Computed properties of Na2SnTeO6 (R3)

Na2SnTeO6 was derived from K2SnTeO6 (R3; itself a constructed crystal) by replacing K by Na.

How was it computed?
r2SCAN: meta-GGA DFT (our DFT code), gave the structure
HSE06: hybrid DFT (our DFT code), at the r2SCAN geometry
PBEsol: plane-wave DFT (our DFT code), relaxed for itself

Computing times, on virtual CPUs of a shared AMD EPYC server
Method | k-points | One run
r2SCAN (our DFT code) | 6×6×6 | 63 s on 1 CPU
PBEsol (our DFT code) | 6×6×6 | 37 s on 1 CPU
r2SCAN+D3(BJ) (our DFT code) | 6×6×6 | 45 s on 1 CPU
TASK (VASP) | 6×6×6 | not given
HSE06 (our DFT code) | 3×3×3 | 44 s on 1 CPU
RPA@r2SCAN (VASP) | n/a | not given
One run is the wall time to compute the 10-atom cell from scratch, at fixed geometry with those k-points, plus any analysis of its bands, orbitals and charges, which differs between methods. The RPA's time for a cell covers about twenty starts of its program, on the primitive cell and several k-meshes, which count as one run.

Spin-orbit coupling is left out of the properties listed below, though the crystal holds Te.

What does the calculation predict?
Band gap (eV): r2SCAN gives 3.36, HSE06 gives 4.44, PBEsol gives 2.61
Formation energy (eV/atom): r2SCAN gives −1.682, PBEsol gives −1.581
Volume per atom (Å³): r2SCAN gives 13.01, PBEsol gives 13.19
Mean static permittivity: r2SCAN gives 7.4, PBEsol gives 8.1
Bulk modulus (GPa): PBEsol gives 74

In r2SCAN the gap is indirect; the valence edge is mainly O p. The hybrid M06 in the program VASP has no result, as it failed a test of convergence.

What is known of its stability?
At 0 K, r2SCAN finds no imaginary vibration at the zone centre. The RPA's numerical error is about 5 meV per atom in a crystal with a clear gap and 15 in one without, or at times three times that, so it doesn't resolve smaller differences. In RPA@r2SCAN (VASP), at the r2SCAN geometry, this crystal's formation energy from the elements is −1.742 eV/atom.

Where are the atoms?
The crystal is trigonal (R3). Its primitive cell in extended XYZ format, in Å:
10
Lattice="2.6708 4.6259 0 -2.6708 4.6259 0 0 -3.0839 5.2654" pbc="T T T"
O 1.785 3.35 1.943
O -0.662 1.405 1.943
O -1.123 4.496 1.943
O -1.668 3.347 4.172
O 1.062 4.397 4.172
O 0.606 1.507 4.172
Na 0 6.168 5.228
Na 0 6.168 0.829
Sn 0 3.084 2.923
Te 0 0 3.132